Relaxed point defects in BeZnGe2As4 (Pc)

Each is one defect in a periodic cell, named by the atoms that it adds and removes. Nearby atoms may have rearranged, and its site needn't be the most stable one. Unless it was free, the lattice is the bulk crystal's, which may come from another functional.

As in place of one Zn atom (As33Be8Ge16Zn7, charge +3), relaxed in r2SCAN:
64
Lattice="7.8038 -6.7518 -0.0003 7.8038 6.7518 -0.0003 -0.0004 0 12.8168" pbc="T T T"
Ge 7.776 -2.271 0.042
Be 3.951 -2.219 0.041
Zn 13.67 1.132 0.031
Ge 1.878 1.156 0.043
Ge 7.876 4.506 0.045
Be 11.653 -2.241 0.054
Ge 9.842 1.159 0.053
As 3.902 -2.269 2.302
As 11.668 -2.24 2.314
As 13.773 1.092 2.448
As 7.811 -2.149 2.48
As 1.823 1.084 2.471
As 5.97 1.098 2.494
As 9.684 1.081 2.47
As 7.846 4.626 2.49
Ge 5.85 -3.376 3.241
Ge 3.843 -0.032 3.207
Be 7.86 -0.032 3.173
Ge 11.732 0.009 3.24
Be 15.585 0 3.226
Zn 9.764 3.374 3.248
Ge 5.849 3.459 3.192
Zn 9.744 -3.374 3.253
As 7.779 -0.009 5.435
As 7.782 6.726 5.474
As 3.933 0.106 5.638
As 5.734 3.298 5.618
As 5.733 -3.423 5.664
As 9.843 -3.415 5.661
As 11.722 0.091 5.667
As 9.883 3.338 5.658
Ge 7.785 -4.522 6.405
Zn 13.655 -1.161 6.395
Ge 1.949 -1.097 6.379
Zn 5.866 -1.133 6.396
Ge 9.73 -1.096 6.381
Be 3.875 2.218 6.367
Ge 7.813 2.24 6.362
Be 11.703 2.205 6.412
As 11.698 2.247 8.703
As 3.857 2.267 8.665
As 1.849 -1.057 8.833
As 5.981 -1.098 8.832
As 9.635 -1.055 8.841
As 7.837 2.147 8.832
As 7.801 -4.628 8.868
As 13.775 -1.105 8.854
Ge 3.929 0.011 9.521
Ge 5.853 3.329 9.518
Ge 5.853 -3.391 9.608
Zn 9.718 -3.36 9.592
Be 0.005 -0.001 9.597
Be 7.775 0.042 9.557
Ge 11.706 -0.008 9.592
Zn 9.767 3.394 9.59
As 7.79 6.736 11.848
As 7.878 0.017 11.851
As 5.74 -3.334 12.041
As 9.841 -3.312 12.026
As 3.84 -0.099 12.017
As 11.735 -0.139 12.031
As 9.908 3.443 12.022
As 5.748 3.46 12.009
As 5.856 1.128 12.809

As in place of one Zn atom (As33Be8Ge16Zn7, charge +1), relaxed in r2SCAN:
64
Lattice="7.8038 -6.7518 -0.0003 7.8038 6.7518 -0.0003 -0.0004 0 12.8168" pbc="T T T"
As 3.913 -2.281 2.287
As 11.787 -2.128 2.251
As 1.839 0.768 2.342
As 7.734 -2.009 2.418
As 5.978 1.058 2.421
As 9.66 1.094 2.426
As 13.769 1.077 2.428
As 7.812 4.613 2.447
As 9.758 -3.414 3.147
Ge 5.855 -3.39 3.22
Ge 3.954 -0.059 3.218
Be 15.535 -0.054 3.226
Be 7.835 0.067 3.242
Ge 11.705 0.078 3.241
Ge 5.877 3.351 3.218
Zn 9.748 3.386 3.211
As 7.789 0.009 5.468
As 7.794 6.732 5.462
As 3.923 0.095 5.643
As 5.736 3.339 5.65
As 9.857 3.343 5.639
As 5.731 -3.41 5.651
As 9.858 -3.38 5.721
As 11.737 0.124 5.664
Ge 7.763 -4.525 6.407
Ge 1.949 -1.097 6.399
Zn 5.87 -1.124 6.409
Zn 13.666 -1.128 6.415
Ge 9.746 -1.035 6.417
Be 3.923 2.203 6.4
Be 11.687 2.235 6.419
Ge 7.795 2.257 6.414
As 3.882 2.254 8.696
As 11.692 2.26 8.708
As 1.846 -1.058 8.838
As 5.98 -1.087 8.832
As 13.768 -1.086 8.839
As 7.811 -4.606 8.871
As 9.648 -1.054 8.858
As 7.802 2.144 8.873
Be 7.801 -6.744 9.593
Ge 5.848 -3.374 9.617
Zn 9.755 -3.364 9.63
Ge 3.919 -0.011 9.594
Be 7.801 0.016 9.608
Ge 11.716 0.005 9.614
Ge 5.843 3.376 9.617
Zn 9.743 3.388 9.611
As 15.585 0.005 11.837
As 7.803 0.029 11.86
As 3.948 -0.116 12.024
As 11.728 -0.088 12.045
As 9.874 3.423 12.042
As 9.88 -3.361 12.075
As 5.743 -3.339 12.055
As 5.737 3.415 12.058
Be 3.91 -2.215 12.807
Ge 7.812 -2.229 12.773
Be 11.708 -2.202 12.778
Ge 1.959 1.037 12.752
Zn 5.87 1.125 12.809
Ge 9.762 1.109 12.797
Zn 13.678 1.127 12.813
Ge 7.806 4.515 12.795

As in place of one Zn atom (As33Be8Ge16Zn7, charge +2, atomic moments summing to 0.6 μB), relaxed in r2SCAN:
64
Lattice="7.8038 -6.7518 -0.0003 7.8038 6.7518 -0.0003 -0.0004 0 12.8168" pbc="T T T"
As 3.905 -2.247 2.277
As 11.793 -2.189 2.272
As 7.734 -2.075 2.424
As 1.848 0.891 2.364
As 5.995 1.063 2.415
As 9.657 1.079 2.418
As 13.756 1.072 2.416
As 7.814 4.637 2.433
Ge 5.816 -3.412 3.24
As 9.756 -3.395 3.186
Ge 3.968 -0.021 3.241
Be 7.843 0.035 3.243
Be 15.543 -0.016 3.232
Ge 5.912 3.338 3.249
Zn 9.742 3.379 3.211
Ge 11.694 0.061 3.251
As 7.78 0.007 5.468
As 7.794 6.728 5.461
As 9.861 3.344 5.636
As 5.719 -3.408 5.662
As 9.859 -3.385 5.724
As 3.923 0.094 5.656
As 11.744 0.119 5.669
As 5.754 3.342 5.665
Ge 7.744 -4.539 6.405
Ge 1.947 -1.1 6.405
Zn 5.869 -1.124 6.422
Zn 13.671 -1.126 6.427
Ge 9.744 -1.019 6.411
Be 3.941 2.198 6.394
Be 11.68 2.231 6.424
Ge 7.809 2.252 6.426
As 3.888 2.256 8.688
As 11.688 2.253 8.71
As 1.848 -1.057 8.841
As 5.975 -1.089 8.841
As 9.65 -1.055 8.849
As 13.776 -1.087 8.848
As 7.812 -4.608 8.864
As 7.809 2.139 8.883
Be 7.809 -6.742 9.594
Ge 5.844 -3.379 9.607
Zn 9.755 -3.364 9.597
Ge 3.915 -0.005 9.59
Be 7.799 0.01 9.607
Ge 11.72 -0.002 9.611
Ge 5.848 3.374 9.613
Zn 9.747 3.39 9.611
As 15.581 0.011 11.844
As 7.798 0.023 11.862
As 5.734 -3.34 12.045
As 9.88 -3.348 12.045
As 3.942 -0.109 12.025
As 11.725 -0.1 12.045
As 9.874 3.417 12.042
As 5.739 3.414 12.052
Ge 7.811 -2.245 12.742
Ge 1.957 1.072 12.725
Be 3.906 -2.212 12.794
Be 11.7 -2.217 12.774
Zn 5.866 1.129 12.802
Ge 9.762 1.101 12.788
Zn 13.666 1.13 12.8
Ge 7.806 4.511 12.778

Be in place of one As atom (As31Be9Ge16Zn8, charge +1), loosely relaxed in r2SCAN:
64
Lattice="7.8038 -6.7518 -0.0003 7.8038 6.7518 -0.0003 -0.0004 0 12.8168" pbc="T T T"
Be 3.935 -2.22 0.007
Ge 7.863 -2.178 0.067
Be 7.436 -1.875 2.233
As 3.943 -2.31 2.299
As 11.729 -2.216 2.252
As 1.827 1.031 2.389
As 5.964 0.978 2.385
As 9.656 0.975 2.384
As 13.814 1.151 2.431
As 7.806 4.601 2.431
Ge 3.879 -0.056 3.219
Be 15.58 -0.005 3.213
Ge 11.767 0.055 3.234
Ge 5.871 3.36 3.205
Zn 9.738 3.364 3.207
Zn 9.986 -3.507 3.283
Ge 6.02 -3.265 3.288
Be 7.823 0.27 3.363
As 7.764 -0.025 5.512
As 7.788 6.731 5.453
As 3.905 0.09 5.644
As 5.708 3.322 5.632
As 9.845 3.317 5.637
As 5.695 -3.446 5.678
As 9.788 -3.398 5.659
As 11.726 0.108 5.658
Ge 7.743 -4.53 6.432
Zn 5.822 -1.162 6.429
Ge 1.93 -1.105 6.398
Ge 9.752 -1.078 6.401
Zn 13.663 -1.133 6.403
Be 3.859 2.21 6.389
Be 11.665 2.211 6.441
Ge 7.771 2.264 6.423
As 3.873 2.247 8.692
As 11.696 2.259 8.728
As 1.842 -1.063 8.839
As 5.968 -1.086 8.842
As 9.656 -1.059 8.836
As 13.77 -1.098 8.833
As 7.802 -4.622 8.883
As 7.813 2.154 8.88
Ge 5.86 -3.37 9.638
Zn 9.739 -3.367 9.609
Ge 3.908 -0.01 9.602
Be 7.812 0.021 9.565
Ge 11.722 -0.001 9.611
Be 15.601 -0.001 9.605
Ge 5.837 3.365 9.608
Zn 9.761 3.397 9.63
As 7.795 0.011 11.802
As 15.581 0.017 11.856
As 9.869 -3.324 12.036
As 3.914 -0.107 12.039
As 11.741 -0.091 12.047
As 5.737 3.416 12.047
As 5.787 -3.298 12.066
As 9.882 3.424 12.061
Ge 9.74 1.092 12.744
Be 11.711 -2.216 12.781
Ge 1.946 1.104 12.758
Zn 5.878 1.118 12.758
Zn 13.672 1.167 12.814
Ge 7.803 4.515 12.782

Be in place of one As atom (As31Be9Ge16Zn8, charge +3), relaxed in r2SCAN:
64
Lattice="7.8038 -6.7518 -0.0003 7.8038 6.7518 -0.0003 -0.0004 0 12.8168" pbc="T T T"
Be 11.725 -2.209 0.01
As 3.896 -2.261 2.249
As 11.766 -2.239 2.318
As 1.851 1.003 2.407
As 9.651 1.046 2.391
As 5.987 1.082 2.38
As 13.773 1.079 2.399
As 7.847 4.609 2.408
As 7.78 -2.12 2.468
Zn 9.756 -3.403 2.805
Ge 3.939 -0.004 3.136
Ge 5.836 -3.387 3.18
Be 7.805 0.007 3.183
Ge 11.713 0.028 3.185
Zn 9.764 3.347 3.159
Ge 5.915 3.366 3.164
Be 7.782 6.73 3.162
As 7.775 -0.053 5.421
As 0.04 -0.017 5.393
As 5.782 -3.469 5.612
As 3.919 0.062 5.561
As 11.726 0.056 5.618
As 5.873 3.349 5.597
As 9.916 3.309 5.589
Ge 7.912 -4.468 6.306
Ge 9.735 -1.148 6.307
Zn 5.847 -1.161 6.367
Ge 1.949 -1.114 6.352
Zn 13.707 -1.081 6.39
Be 4.297 2.033 6.434
Ge 7.887 2.216 6.398
Be 11.718 2.218 6.425
Be 9.631 -3.237 7.53
As 3.834 2.324 8.594
As 11.67 2.229 8.688
As 7.761 -4.564 8.79
As 1.825 -1.077 8.783
As 5.898 -1.058 8.788
As 9.631 -1.035 8.776
As 13.809 -1.04 8.802
As 7.789 2.122 8.85
Ge 5.796 -3.337 9.615
Be 0.058 0.017 9.6
Ge 3.835 0.008 9.569
Be 7.724 -0.019 9.597
Ge 11.747 -0.027 9.614
Ge 5.853 3.427 9.583
Zn 9.732 3.377 9.605
Zn 9.665 -3.332 9.811
As 7.772 -6.726 11.833
As 7.783 0.005 11.838
As 5.716 -3.334 12.042
As 3.913 -0.08 12
As 11.714 -0.109 12.036
As 5.726 3.421 12.017
As 9.86 3.416 12.019
As 9.859 -3.334 12.143
Be 3.888 -2.208 12.765
Ge 7.764 -2.226 12.81
Ge 1.933 1.065 12.779
Zn 5.862 1.134 12.766
Ge 9.744 1.095 12.765
Zn 13.656 1.13 12.791
Ge 7.799 4.517 12.757

Be in place of one As atom (As31Be9Ge16Zn8, charge -1), loosely relaxed in r2SCAN:
64
Lattice="7.8038 -6.7518 -0.0003 7.8038 6.7518 -0.0003 -0.0004 0 12.8168" pbc="T T T"
Be 11.683 -2.248 0.005
Zn 5.9 1.092 0.027
Zn 13.651 1.159 0
Ge 7.768 -2.25 0.074
As 11.711 -2.303 2.306
As 3.842 -2.224 2.295
Be 7.599 -2.167 2.263
As 9.73 1.052 2.436
As 13.798 1.159 2.432
As 1.804 1.295 2.447
As 6.102 0.905 2.461
As 7.821 4.642 2.454
Be 7.823 -6.685 3.193
Ge 5.926 -3.243 3.17
Ge 11.808 -0.007 3.186
Ge 3.868 0.07 3.176
Ge 5.908 3.307 3.195
Zn 9.739 3.38 3.198
Zn 9.513 -2.86 3.257
Be 8.115 -0.21 3.308
As 15.599 -0.002 5.447
As 7.827 -0.046 5.498
As 5.701 -3.429 5.61
As 9.848 -3.396 5.635
As 3.922 0.111 5.621
As 11.74 0.096 5.631
As 5.747 3.315 5.633
As 9.86 3.336 5.633
Ge 7.768 -4.491 6.389
Zn 5.845 -1.154 6.394
Ge 1.951 -1.087 6.385
Ge 9.784 -1.102 6.442
Zn 13.676 -1.134 6.401
Be 3.887 2.214 6.393
Ge 7.804 2.229 6.405
Be 11.692 2.204 6.399
As 3.876 2.25 8.692
As 11.674 2.231 8.686
As 1.846 -1.06 8.837
As 5.955 -1.088 8.831
As 13.776 -1.106 8.845
As 7.783 -4.612 8.854
As 9.663 -1.063 8.867
As 7.797 2.126 8.87
Be 7.802 -6.742 9.612
Ge 5.817 -3.385 9.603
Zn 9.73 -3.377 9.609
Ge 3.905 0.001 9.628
Be 7.803 0.001 9.603
Ge 11.723 -0.012 9.635
Ge 5.837 3.354 9.632
Zn 9.738 3.376 9.612
As 7.79 -0.027 11.837
As 7.78 -6.731 11.869
As 5.731 -3.316 12.007
As 9.829 -3.32 12.02
As 9.858 3.398 12.045
As 3.903 -0.089 12.074
As 11.728 -0.119 12.07
As 5.729 3.396 12.078
Be 3.884 -2.223 12.815
Ge 1.925 1.14 12.811
Ge 9.734 1.069 12.794
Ge 7.799 4.514 12.805

Be in place of one As atom (As31Be9Ge16Zn8, charge -3), relaxed in r2SCAN:
64
Lattice="7.8038 -6.7518 -0.0003 7.8038 6.7518 -0.0003 -0.0004 0 12.8168" pbc="T T T"
Be 11.683 -2.205 0.007
Ge 1.939 1.103 0.002
Zn 13.656 1.156 0.001
Ge 7.785 -2.216 0.052
As 3.941 -2.262 2.276
As 11.674 -2.259 2.295
As 5.985 1.082 2.422
As 9.663 1.06 2.435
As 13.793 1.1 2.431
As 1.871 1.096 2.454
As 7.838 4.617 2.462
As 7.945 -2.197 2.553
Be 0.018 -0.007 3.212
Ge 3.917 -0.012 3.197
Be 7.81 -0.037 3.232
Ge 11.735 0.002 3.224
Ge 5.85 3.394 3.199
Zn 9.787 3.37 3.218
Ge 5.905 -3.357 3.255
Zn 9.882 -3.448 3.58
As 7.85 -0.014 5.475
As 15.585 -0.002 5.456
As 3.973 0.075 5.626
As 5.663 3.342 5.626
As 5.771 -3.479 5.673
As 11.682 0.115 5.654
As 9.882 3.345 5.653
Be 9.866 -3.391 5.789
Be 3.826 2.204 6.214
Ge 8.018 -4.426 6.282
Ge 9.771 -1.289 6.312
Ge 1.945 -1.08 6.348
Ge 7.766 2.267 6.34
Zn 5.912 -1.172 6.369
Zn 13.64 -1.109 6.386
Be 11.708 2.22 6.38
As 3.79 2.299 8.548
As 11.654 2.266 8.682
As 7.758 -4.613 8.819
As 5.962 -1.084 8.826
As 13.747 -1.068 8.836
As 1.83 -1.048 8.808
As 9.63 -1.013 8.801
As 7.748 2.165 8.826
Be 7.783 -6.718 9.599
Ge 5.835 -3.387 9.602
Zn 9.676 -3.333 9.593
Be 7.797 0.035 9.593
Ge 11.673 0.013 9.607
Ge 3.889 0.05 9.561
Ge 5.765 3.376 9.568
Zn 9.697 3.394 9.591
As 7.779 -6.725 11.853
As 7.776 0.031 11.852
As 5.729 -3.306 12.04
As 9.843 -3.326 12.038
As 3.898 -0.086 12.017
As 5.711 3.446 12.027
As 9.849 3.429 12.036
As 11.717 -0.088 12.053
Be 3.896 -2.205 12.801
Ge 9.737 1.106 12.801
Zn 5.841 1.153 12.803
Ge 7.78 4.525 12.808

Be in place of one As atom (As31Be9Ge16Zn8, charge +2, atomic moments summing to 0.6 μB), loosely relaxed in r2SCAN:
64
Lattice="7.8038 -6.7518 -0.0003 7.8038 6.7518 -0.0003 -0.0004 0 12.8168" pbc="T T T"
Be 11.722 -2.204 0.006
As 3.895 -2.26 2.256
As 11.766 -2.232 2.318
As 1.846 1 2.41
As 9.66 1.049 2.399
As 5.989 1.079 2.39
As 13.779 1.087 2.401
As 7.837 4.608 2.416
As 7.782 -2.122 2.464
Zn 9.76 -3.406 2.806
Ge 3.937 -0.007 3.144
Ge 5.837 -3.385 3.194
Be 7.814 0.001 3.192
Ge 11.726 0.032 3.198
Ge 5.904 3.358 3.175
Zn 9.759 3.351 3.174
Be 7.778 6.722 3.179
As 7.828 -0.065 5.431
As 7.807 6.729 5.414
As 5.785 -3.451 5.626
As 3.914 0.061 5.568
As 11.742 0.098 5.625
As 5.857 3.333 5.606
As 9.91 3.322 5.603
Ge 7.938 -4.467 6.289
Ge 9.804 -1.223 6.268
Ge 1.934 -1.109 6.347
Zn 5.875 -1.143 6.356
Zn 13.68 -1.108 6.39
Be 4.281 2.03 6.43
Ge 7.885 2.197 6.391
Be 11.726 2.227 6.406
Be 9.651 -3.259 7.472
As 3.832 2.319 8.595
As 11.671 2.233 8.683
As 7.757 -4.572 8.801
As 1.814 -1.073 8.787
As 5.907 -1.057 8.788
As 9.63 -1.03 8.76
As 13.792 -1.041 8.808
As 7.786 2.125 8.85
Ge 5.799 -3.342 9.61
Be 0.038 0.03 9.599
Ge 3.835 0.002 9.565
Be 7.737 -0.014 9.599
Ge 11.724 -0.023 9.609
Ge 5.848 3.429 9.58
Zn 9.734 3.377 9.605
Zn 9.65 -3.314 9.775
As 7.782 0.013 11.842
As 15.575 0.023 11.837
As 5.713 -3.329 12.04
As 3.909 -0.077 12
As 11.714 -0.102 12.035
As 5.721 3.418 12.019
As 9.859 3.418 12.023
As 9.859 -3.329 12.121
Be 3.887 -2.205 12.774
Ge 7.764 -2.224 12.803
Ge 1.93 1.075 12.777
Zn 5.86 1.133 12.777
Ge 9.744 1.099 12.773
Zn 13.654 1.137 12.794
Ge 7.794 4.513 12.764

Be in place of one As atom (As31Be9Ge16Zn8, charge -2, atomic moments summing to 0.5 μB), loosely relaxed in r2SCAN:
64
Lattice="7.8038 -6.7518 -0.0003 7.8038 6.7518 -0.0003 -0.0004 0 12.8168" pbc="T T T"
Be 11.696 -2.206 -0.001
Zn 13.657 1.15 0.008
Ge 7.822 -2.239 0.064
As 3.946 -2.272 2.266
As 11.706 -2.258 2.294
As 9.664 1.042 2.435
As 1.873 1.07 2.444
As 5.989 1.062 2.417
As 13.791 1.091 2.436
As 7.844 4.61 2.439
As 7.96 -2.223 2.576
Ge 5.902 -3.368 3.247
Be 7.815 -0.05 3.226
Ge 3.917 -0.028 3.184
Ge 11.735 0.002 3.234
Ge 5.876 3.378 3.184
Zn 9.786 3.354 3.192
Be 7.815 6.736 3.209
Zn 9.977 -3.498 3.559
As 7.823 -0.005 5.474
As 15.556 0.004 5.455
As 3.935 0.076 5.612
As 5.696 3.339 5.609
As 9.856 3.351 5.635
As 5.737 -3.45 5.668
As 11.675 0.125 5.663
Be 9.774 -3.349 5.796
Be 3.83 2.226 6.15
Ge 7.927 -4.425 6.315
Ge 9.751 -1.236 6.345
Ge 1.913 -1.073 6.349
Zn 5.886 -1.148 6.386
Zn 13.625 -1.113 6.385
Be 11.689 2.236 6.387
Ge 7.773 2.256 6.366
As 3.801 2.299 8.539
As 11.667 2.28 8.696
As 7.76 -4.605 8.832
As 5.959 -1.066 8.833
As 13.745 -1.06 8.831
As 1.82 -1.037 8.806
As 9.632 -1.01 8.817
As 7.757 2.164 8.847
Be 7.78 -6.714 9.604
Ge 5.841 -3.365 9.616
Zn 9.687 -3.332 9.592
Ge 3.88 0.049 9.552
Be 7.794 0.031 9.614
Ge 11.677 0.023 9.61
Ge 5.771 3.388 9.562
Zn 9.706 3.406 9.594
As 7.782 -6.721 11.857
As 7.792 0.011 11.876
As 9.865 -3.333 12.037
As 3.908 -0.079 12.006
As 5.715 3.427 12.021
As 9.86 3.428 12.031
As 5.746 -3.31 12.059
As 11.721 -0.086 12.051
Be 3.905 -2.201 12.792
Ge 1.948 1.104 12.812
Zn 5.857 1.137 12.803
Ge 9.748 1.108 12.806
Ge 7.789 4.524 12.788

Be in place of one Ge atom (As32Be9Ge15Zn8, charge -2), loosely relaxed in r2SCAN:
64
Lattice="7.8038 -6.7518 -0.0003 7.8038 6.7518 -0.0003 -0.0004 0 12.8168" pbc="T T T"
Ge 7.81 -2.24 0.008
Be 11.699 -2.226 0.011
Zn 13.675 1.126 0.001
Ge 7.806 4.518 0.008
Be 3.898 -2.218 0.063
Ge 1.953 1.086 0.069
Zn 5.869 1.12 0.104
As 11.701 -2.273 2.31
As 3.915 -2.087 2.336
As 9.643 1.057 2.433
As 13.787 1.095 2.436
As 7.825 -2.148 2.476
As 1.981 0.959 2.487
As 5.839 1.006 2.513
As 7.822 4.616 2.476
Zn 9.736 -3.475 3.18
Ge 5.792 -3.341 3.168
Be 0.039 0.026 3.178
Be 3.907 -0.007 3.208
Be 7.758 0.014 3.166
Ge 11.72 0 3.188
Ge 5.869 3.312 3.18
Zn 9.83 3.393 3.151
As 7.773 -0.017 5.443
As 7.804 6.735 5.447
As 3.908 0.126 5.465
As 5.74 -3.397 5.625
As 9.882 -3.42 5.638
As 11.73 0.104 5.634
As 5.737 3.338 5.633
As 9.873 3.357 5.621
Ge 7.797 -4.507 6.376
Ge 2.013 -1.053 6.36
Zn 5.778 -1.078 6.385
Ge 9.741 -1.093 6.374
Zn 13.677 -1.128 6.402
Be 3.909 2.158 6.392
Ge 7.804 2.247 6.376
Be 11.701 2.225 6.388
As 3.893 2.242 8.695
As 11.695 2.248 8.697
As 1.856 -1.057 8.815
As 5.961 -1.083 8.828
As 9.649 -1.061 8.83
As 13.779 -1.094 8.846
As 7.802 -4.614 8.856
As 7.807 2.137 8.856
Ge 5.85 -3.373 9.621
Zn 9.749 -3.376 9.615
Be 0.014 0.006 9.616
Ge 3.905 -0.006 9.638
Be 7.799 0.007 9.614
Ge 11.714 -0.01 9.614
Ge 5.846 3.362 9.632
Zn 9.745 3.39 9.611
As 7.81 -6.734 11.869
As 7.775 0.015 11.869
As 9.873 3.418 12.047
As 9.864 -3.356 12.051
As 5.734 -3.326 12.06
As 3.921 -0.101 12.067
As 11.721 -0.106 12.053
As 5.743 3.403 12.071
Ge 9.743 1.097 12.805

Be in place of one Ge atom (As32Be9Ge15Zn8, charge -1, atomic moments summing to 0.6 μB), loosely relaxed in r2SCAN:
64
Lattice="7.8038 -6.7518 -0.0003 7.8038 6.7518 -0.0003 -0.0004 0 12.8168" pbc="T T T"
Ge 7.81 -2.249 0.001
Be 11.7 -2.236 0.017
Ge 7.8 4.508 0.002
Be 3.901 -2.223 0.061
Ge 1.951 1.072 0.055
Zn 5.871 1.114 0.095
As 11.699 -2.277 2.309
As 3.9 -2.088 2.324
As 9.651 1.072 2.427
As 13.779 1.102 2.427
As 7.831 -2.148 2.466
As 1.976 0.956 2.473
As 5.846 0.993 2.5
As 7.814 4.617 2.467
Be 7.843 -6.704 3.187
Zn 9.743 -3.462 3.194
Ge 5.795 -3.316 3.179
Be 3.912 0.021 3.22
Be 7.776 0.034 3.175
Ge 11.721 0.011 3.196
Ge 5.868 3.319 3.191
Zn 9.819 3.413 3.182
As 7.777 -0.019 5.44
As 7.796 6.737 5.444
As 3.911 0.117 5.462
As 5.733 -3.398 5.626
As 9.879 -3.432 5.639
As 11.729 0.101 5.636
As 5.735 3.331 5.636
As 9.869 3.354 5.633
Ge 7.792 -4.504 6.383
Zn 5.79 -1.077 6.389
Ge 9.744 -1.094 6.38
Zn 13.678 -1.127 6.404
Ge 2.007 -1.045 6.362
Be 3.918 2.156 6.405
Ge 7.804 2.247 6.386
Be 11.701 2.228 6.4
As 3.888 2.243 8.695
As 11.694 2.248 8.7
As 1.856 -1.056 8.811
As 5.962 -1.083 8.825
As 9.649 -1.066 8.831
As 13.778 -1.098 8.843
As 7.802 -4.616 8.857
As 7.812 2.133 8.861
Ge 5.85 -3.376 9.616
Zn 9.747 -3.38 9.618
Be 0.012 -0.002 9.612
Ge 3.906 -0.009 9.629
Be 7.8 -0.001 9.614
Ge 11.714 -0.014 9.612
Ge 5.846 3.354 9.625
Zn 9.747 3.393 9.611
As 7.805 -6.739 11.862
As 7.776 0.014 11.867
As 11.725 -0.113 12.05
As 9.873 3.421 12.045
As 9.867 -3.359 12.052
As 5.732 -3.326 12.055
As 3.925 -0.103 12.056
As 5.739 3.399 12.064
Ge 9.748 1.09 12.799
Zn 13.674 1.122 12.813

Zn in place of one As atom (As31Be8Ge16Zn9, charge +1), loosely relaxed in r2SCAN:
64
Lattice="7.8038 -6.7518 -0.0003 7.8038 6.7518 -0.0003 -0.0004 0 12.8168" pbc="T T T"
Be 3.971 -2.222 0.012
Zn 13.693 1.16 0.005
As 11.708 -2.216 2.245
As 3.936 -2.298 2.302
Zn 7.715 -1.977 2.349
As 1.813 1.038 2.38
As 5.951 1.024 2.394
As 9.66 1 2.384
As 13.79 1.141 2.443
As 7.797 4.606 2.434
Ge 3.875 -0.036 3.211
Ge 11.747 0.043 3.23
Be 15.568 -0.005 3.206
Ge 5.851 3.369 3.195
Zn 9.733 3.377 3.203
Zn 9.955 -3.497 3.267
Ge 5.942 -3.311 3.346
Be 7.815 0.341 3.379
As 7.767 6.72 5.45
As 7.749 -0.025 5.518
As 9.767 -3.405 5.648
As 3.893 0.081 5.636
As 5.694 3.32 5.623
As 9.835 3.315 5.634
As 5.653 -3.466 5.727
As 11.711 0.099 5.656
Ge 7.725 -4.544 6.428
Zn 5.807 -1.17 6.436
Ge 1.916 -1.11 6.394
Ge 9.741 -1.087 6.394
Zn 13.641 -1.148 6.404
Be 3.857 2.197 6.367
Ge 7.76 2.267 6.418
Be 11.629 2.191 6.465
As 3.902 2.23 8.666
As 11.69 2.248 8.743
As 1.845 -1.067 8.837
As 5.975 -1.095 8.847
As 9.659 -1.065 8.829
As 13.775 -1.1 8.831
As 7.805 -4.63 8.877
As 7.819 2.154 8.874
Zn 9.766 -3.385 9.547
Ge 5.864 -3.381 9.64
Ge 3.915 -0.018 9.599
Be 7.819 0.02 9.553
Ge 11.725 -0.011 9.616
Ge 5.846 3.363 9.607
Zn 9.761 3.397 9.64
Be 7.803 6.747 9.606
As 7.819 0.017 11.792
As 7.794 -6.74 11.855
As 9.944 -3.357 11.964
As 3.938 -0.114 12.038
As 5.765 3.407 12.047
As 5.828 -3.303 12.073
As 11.758 -0.098 12.051
As 9.908 3.428 12.066
Ge 1.967 1.098 12.746
Ge 9.762 1.095 12.744
Ge 7.957 -2.201 12.776
Be 11.739 -2.223 12.775
Zn 5.898 1.108 12.766
Ge 7.825 4.513 12.786

Zn in place of one As atom (As31Be8Ge16Zn9, charge +3), loosely relaxed in r2SCAN:
64
Lattice="7.8038 -6.7518 -0.0003 7.8038 6.7518 -0.0003 -0.0004 0 12.8168" pbc="T T T"
Be 11.718 -2.226 0
Zn 13.69 1.126 0.008
As 3.887 -2.266 2.277
As 11.683 -2.282 2.285
As 9.648 1.049 2.405
As 5.958 1.063 2.426
As 7.827 4.534 2.442
As 7.831 -2.137 2.455
As 1.863 1.072 2.461
As 13.75 1.088 2.514
Be 7.788 6.684 2.797
Ge 5.861 -3.325 3.207
Ge 3.915 -0.026 3.22
Be 7.806 -0.009 3.189
Ge 11.681 -0.026 3.186
Zn 9.782 3.329 3.204
Ge 5.837 3.359 3.178
Zn 9.74 -3.376 3.25
Zn 7.845 -6.608 5.315
As 7.794 -0.032 5.435
As 5.708 -3.36 5.635
As 11.728 0.148 5.608
As 5.771 3.276 5.601
As 9.863 3.272 5.623
As 9.87 -3.411 5.666
As 3.858 0.072 5.656
Ge 7.761 -4.368 6.433
Ge 1.906 -1.176 6.394
Ge 9.753 -1.051 6.426
Be 3.902 2.223 6.446
Ge 7.819 2.212 6.417
Be 11.737 2.262 6.45
Zn 13.464 -1.269 6.497
Zn 5.871 -1.077 6.467
As 3.908 2.275 8.711
As 11.707 2.277 8.707
As 1.854 -1.051 8.825
As 7.828 -4.569 8.861
As 5.979 -1.074 8.864
As 13.814 -1.057 8.852
As 9.667 -1.03 8.851
As 7.829 2.135 8.866
Zn 9.785 -3.342 9.622
Be 0.041 0.026 9.634
Ge 3.915 0.009 9.62
Be 7.807 0.007 9.63
Ge 11.733 0.017 9.629
Ge 5.88 3.362 9.628
Zn 9.75 3.379 9.613
Ge 5.852 -3.384 9.651
As 7.8 -6.738 11.884
As 7.799 0.013 11.864
As 9.871 -3.335 12.046
As 9.893 3.41 12.033
As 5.748 -3.328 12.083
As 3.934 -0.108 12.052
As 11.741 -0.104 12.066
As 5.746 3.419 12.053
Be 3.906 -2.221 12.813
Ge 7.815 -2.237 12.81
Ge 1.96 1.095 12.8
Zn 5.872 1.121 12.809
Ge 9.759 1.086 12.782
Ge 7.831 4.487 12.773
